Relaxed surfaces of CaNd6N7 (R-3)

Miller indices refer to the conventional cell with roughly a = 9.6 Å, c = 8.9 Å. A slab's termination, or an adsorbate's site, needn't be the most stable one. Unless it was free, the lattice is the bulk crystal's, which may come from another functional.

A (3-2-12) slab (4 Ca, 28 N and 24 Nd atoms), relaxed in RPBE:
56
Lattice="8.2043 0 0 1.6417 11.4866 0 0 0 23.4251" pbc="T T F"
Ca 8.199 0.004 7.91
N 2.532 0.851 7.948
Nd 4.938 1.631 7.88
Nd 1.642 3.256 7.879
N 4.108 4.095 7.912
Nd 6.554 4.912 7.895
Nd 3.282 6.561 7.899
Nd 8.211 8.245 7.862
Nd 4.895 9.868 7.87
N 7.368 2.543 7.97
N 0.835 5.729 7.955
N 5.734 7.372 7.964
N 2.47 8.948 7.96
N 7.314 10.623 7.953
N 4.961 1.588 10.311
N 1.596 3.261 10.299
N 6.608 4.955 10.345
N 3.264 6.611 10.346
N 8.202 8.218 10.262
N 4.908 9.839 10.306
Nd 2.455 0.842 10.406
Nd 7.371 2.458 10.396
Ca 4.1 4.098 10.38
Nd 0.833 5.738 10.417
Nd 5.753 7.374 10.416
Nd 2.444 9.033 10.4
Nd 7.396 10.662 10.405
N 9.831 11.477 10.462
N 2.476 0.831 12.964
Nd 4.91 1.645 13.02
Nd 1.658 3.275 13.025
Nd 6.554 4.934 13.009
Nd 3.269 6.569 13.008
Ca 8.206 8.209 13.045
Nd 4.936 9.849 13.029
Nd 1.647 11.466 13.019
N 7.399 2.468 13.119
N 0.838 5.696 13.079
N 5.699 7.353 13.08
N 2.506 9.046 13.126
N 7.346 10.72 13.114
N 4.105 4.089 13.163
Ca 2.466 0.817 15.515
N 4.992 1.684 15.472
N 1.632 3.359 15.465
N 6.572 4.935 15.461
Nd 9.024 5.746 15.527
N 3.267 6.579 15.47
Nd 5.753 7.395 15.53
N 8.199 8.213 15.514
Nd 2.46 9.052 15.546
N 4.938 9.765 15.455
Nd 7.369 10.677 15.546
N 9.774 11.456 15.477
Nd 7.412 2.439 15.555
Nd 4.095 4.062 15.563

A (3-2-12) slab with H added as an adsorbate (4 Ca, 1 H, 28 N and 24 Nd atoms), relaxed in RPBE with the first 28 atoms held:
57
Lattice="8.2043 0 0 1.6417 11.4866 0 0 0 23.4251" pbc="T T F"
Nd 4.938 1.631 6.63
Nd 1.642 3.256 6.629
Nd 6.554 4.912 6.645
Nd 3.282 6.561 6.649
Nd 8.211 8.245 6.612
Nd 4.895 9.868 6.62
Ca 8.199 0.004 6.66
N 2.532 0.851 6.698
N 7.368 2.543 6.72
N 4.108 4.095 6.662
N 0.835 5.729 6.705
N 5.734 7.372 6.714
N 2.47 8.948 6.71
N 7.314 10.623 6.703
N 1.596 3.261 9.049
N 8.202 8.218 9.012
N 4.961 1.588 9.061
Nd 7.371 2.458 9.146
Ca 4.1 4.098 9.13
N 6.608 4.955 9.095
N 3.264 6.611 9.096
N 4.908 9.839 9.056
Nd 2.455 0.842 9.156
Nd 0.833 5.738 9.167
Nd 5.753 7.374 9.166
Nd 2.444 9.033 9.15
Nd 7.396 10.662 9.155
N 9.831 11.477 9.212
N 2.478 0.838 11.706
Nd 4.908 1.66 11.75
Nd 1.662 3.259 11.759
Nd 6.554 4.928 11.761
Nd 3.26 6.562 11.758
Nd 4.942 9.861 11.775
Nd 1.645 11.472 11.768
N 7.402 2.472 11.86
N 4.108 4.084 11.901
N 0.842 5.716 11.865
N 5.712 7.357 11.866
Ca 8.205 8.214 11.851
N 2.489 9.05 11.909
N 7.344 10.706 11.894
N 4.993 1.678 14.205
N 1.641 3.341 14.202
N 6.575 4.924 14.208
N 3.286 6.576 14.214
N 4.934 9.773 14.2
N 9.788 11.475 14.225
Ca 2.447 0.849 14.25
Nd 7.414 2.439 14.295
Nd 4.105 4.038 14.3
Nd 0.856 5.665 14.266
Nd 5.666 7.355 14.269
Nd 2.533 9.108 14.289
Nd 7.322 10.772 14.283
N 8.207 8.21 14.399
H 8.2 8.208 15.442

A (3-2-12) slab with Cl added as an adsorbate (4 Ca, 1 Cl, 28 N and 24 Nd atoms), relaxed in RPBE with the first 28 atoms held:
57
Lattice="8.2043 0 0 1.6417 11.4866 0 0 0 23.4251" pbc="T T F"
Nd 4.938 1.631 6.63
Nd 1.642 3.256 6.629
Nd 6.554 4.912 6.645
Nd 3.282 6.561 6.649
Nd 8.211 8.245 6.612
Nd 4.895 9.868 6.62
Ca 8.199 0.004 6.66
N 2.532 0.851 6.698
N 7.368 2.543 6.72
N 4.108 4.095 6.662
N 0.835 5.729 6.705
N 5.734 7.372 6.714
N 2.47 8.948 6.71
N 7.314 10.623 6.703
N 1.596 3.261 9.049
N 8.202 8.218 9.012
N 4.961 1.588 9.061
Nd 7.371 2.458 9.146
Ca 4.1 4.098 9.13
N 6.608 4.955 9.095
N 3.264 6.611 9.096
N 4.908 9.839 9.056
Nd 2.455 0.842 9.156
Nd 0.833 5.738 9.167
Nd 5.753 7.374 9.166
Nd 2.444 9.033 9.15
Nd 7.396 10.662 9.155
N 9.831 11.477 9.212
N 2.481 0.834 11.725
Nd 4.906 1.657 11.795
Nd 1.677 3.283 11.793
Nd 6.539 4.947 11.758
N 0.843 5.691 11.798
Nd 3.282 6.558 11.754
N 5.69 7.343 11.801
Ca 8.185 8.198 11.814
Nd 4.945 9.822 11.804
Nd 1.647 11.468 11.777
N 7.401 2.454 11.858
N 4.107 4.099 11.904
N 2.503 9.066 11.863
N 7.341 10.717 11.878
N 6.678 4.883 14.117
N 3.16 6.655 14.123
N 4.987 1.704 14.238
N 1.665 3.355 14.224
N 4.937 9.738 14.227
N 9.772 11.459 14.221
Ca 2.464 0.823 14.292
Nd 7.413 2.461 14.316
Nd 9.022 5.749 14.279
N 8.149 8.218 14.276
Nd 2.452 9.039 14.303
Nd 7.364 10.669 14.32
Nd 5.727 7.367 14.445
Nd 4.097 4.068 14.453
Cl 4.901 5.719 16.794

A (3-2-12) slab with Cl added as an adsorbate (4 Ca, 1 Cl, 28 N and 24 Nd atoms), relaxed in RPBE with the first 28 atoms held:
57
Lattice="8.2043 0 0 1.6417 11.4866 0 0 0 23.4251" pbc="T T F"
Nd 4.938 1.631 6.63
Nd 1.642 3.256 6.629
Nd 6.554 4.912 6.645
Nd 3.282 6.561 6.649
Nd 8.211 8.245 6.612
Nd 4.895 9.868 6.62
Ca 8.199 0.004 6.66
N 2.532 0.851 6.698
N 7.368 2.543 6.72
N 4.108 4.095 6.662
N 0.835 5.729 6.705
N 5.734 7.372 6.714
N 2.47 8.948 6.71
N 7.314 10.623 6.703
N 1.596 3.261 9.049
N 8.202 8.218 9.012
N 4.961 1.588 9.061
Nd 7.371 2.458 9.146
Ca 4.1 4.098 9.13
N 6.608 4.955 9.095
N 3.264 6.611 9.096
N 4.908 9.839 9.056
Nd 2.455 0.842 9.156
Nd 0.833 5.738 9.167
Nd 5.753 7.374 9.166
Nd 2.444 9.033 9.15
Nd 7.396 10.662 9.155
N 9.831 11.477 9.212
N 2.455 0.826 11.714
Nd 6.548 4.943 11.73
Nd 3.271 6.548 11.728
Nd 1.646 11.467 11.743
Nd 4.913 1.647 11.764
Nd 1.647 3.271 11.762
N 0.834 5.697 11.81
N 5.699 7.346 11.811
Ca 8.209 8.213 11.781
Nd 4.925 9.845 11.763
N 7.387 2.463 11.862
N 4.093 4.095 11.892
N 2.504 9.054 11.868
N 7.362 10.718 11.866
N 0.057 0.011 14.214
Ca 2.524 0.857 14.244
N 4.991 1.689 14.203
N 1.642 3.374 14.194
N 6.6 4.918 14.182
N 3.284 6.597 14.19
N 8.226 8.223 14.238
N 5.003 9.768 14.18
Nd 7.346 2.559 14.295
Nd 4.059 4.079 14.291
Nd 9.016 5.75 14.252
Nd 5.758 7.373 14.253
Nd 2.486 8.933 14.275
Nd 7.278 10.622 14.287
Cl 8.203 0.012 16.064

A (3-2-12) slab with Cl added as an adsorbate (4 Ca, 1 Cl, 28 N and 24 Nd atoms), relaxed in RPBE with the first 28 atoms held:
57
Lattice="8.2043 0 0 1.6417 11.4866 0 0 0 23.4251" pbc="T T F"
Nd 4.938 1.631 6.63
Nd 1.642 3.256 6.629
Nd 6.554 4.912 6.645
Nd 3.282 6.561 6.649
Nd 8.211 8.245 6.612
Nd 4.895 9.868 6.62
Ca 8.199 0.004 6.66
N 2.532 0.851 6.698
N 7.368 2.543 6.72
N 4.108 4.095 6.662
N 0.835 5.729 6.705
N 5.734 7.372 6.714
N 2.47 8.948 6.71
N 7.314 10.623 6.703
N 1.596 3.261 9.049
N 8.202 8.218 9.012
N 4.961 1.588 9.061
Nd 7.371 2.458 9.146
Ca 4.1 4.098 9.13
N 6.608 4.955 9.095
N 3.264 6.611 9.096
N 4.908 9.839 9.056
Nd 2.455 0.842 9.156
Nd 0.833 5.738 9.167
Nd 5.753 7.374 9.166
Nd 2.444 9.033 9.15
Nd 7.396 10.662 9.155
N 9.831 11.477 9.212
N 2.471 0.831 11.688
Nd 0.002 0.002 11.767
Nd 4.909 1.646 11.808
N 7.412 2.459 11.831
Nd 1.648 3.259 11.775
Nd 6.561 4.913 11.772
N 0.831 5.706 11.81
Nd 3.274 6.567 11.753
N 5.698 7.346 11.824
Ca 8.198 8.208 11.789
Nd 4.923 9.87 11.798
N 4.127 4.086 11.902
N 2.512 9.033 11.856
N 7.323 10.724 11.856
N 1.698 3.453 14.14
N 9.726 11.351 14.132
N 6.612 4.913 14.222
N 3.295 6.565 14.21
N 4.933 9.73 14.218
N 5.046 1.69 14.255
Nd 4.088 4.071 14.324
Nd 0.822 5.742 14.276
Nd 5.746 7.394 14.287
N 8.197 8.208 14.252
Nd 2.448 9.05 14.291
Nd 7.356 10.677 14.308
Ca 2.394 0.85 14.519
Nd 7.421 2.433 14.46
Cl 0.849 1.572 16.786

A (3-2-12) slab with Cl added as an adsorbate (4 Ca, 1 Cl, 28 N and 24 Nd atoms), relaxed in RPBE with the first 28 atoms held:
57
Lattice="8.2043 0 0 1.6417 11.4866 0 0 0 23.4251" pbc="T T F"
Nd 4.938 1.631 6.63
Nd 1.642 3.256 6.629
Nd 6.554 4.912 6.645
Nd 3.282 6.561 6.649
Nd 8.211 8.245 6.612
Nd 4.895 9.868 6.62
Ca 8.199 0.004 6.66
N 2.532 0.851 6.698
N 7.368 2.543 6.72
N 4.108 4.095 6.662
N 0.835 5.729 6.705
N 5.734 7.372 6.714
N 2.47 8.948 6.71
N 7.314 10.623 6.703
N 1.596 3.261 9.049
N 8.202 8.218 9.012
N 4.961 1.588 9.061
Nd 7.371 2.458 9.146
Ca 4.1 4.098 9.13
N 6.608 4.955 9.095
N 3.264 6.611 9.096
N 4.908 9.839 9.056
Nd 2.455 0.842 9.156
Nd 0.833 5.738 9.167
Nd 5.753 7.374 9.166
Nd 2.444 9.033 9.15
Nd 7.396 10.662 9.155
N 9.831 11.477 9.212
N 2.466 0.829 11.711
N 7.389 2.473 11.723
Nd 8.197 0.006 11.787
Nd 4.933 1.657 11.781
Nd 1.629 3.263 11.801
Nd 6.561 4.905 11.777
N 0.839 5.689 11.835
Nd 3.265 6.556 11.773
N 5.691 7.359 11.82
Ca 8.205 8.208 11.805
Nd 4.934 9.852 11.787
N 4.106 4.091 11.918
N 2.505 9.047 11.871
N 7.347 10.723 11.865
N 4.964 1.67 14.191
N 1.657 3.372 14.212
N 6.584 4.99 14.186
N 3.271 6.588 14.222
N 4.936 9.775 14.204
N 9.772 11.451 14.216
Ca 2.478 0.816 14.305
Nd 9.013 5.728 14.315
Nd 5.749 7.382 14.293
N 8.198 8.224 14.261
Nd 2.455 9.054 14.306
Nd 7.364 10.686 14.325
Nd 4.092 4.042 14.353
Nd 7.412 2.422 14.594
Cl 7.2 2.583 17.279
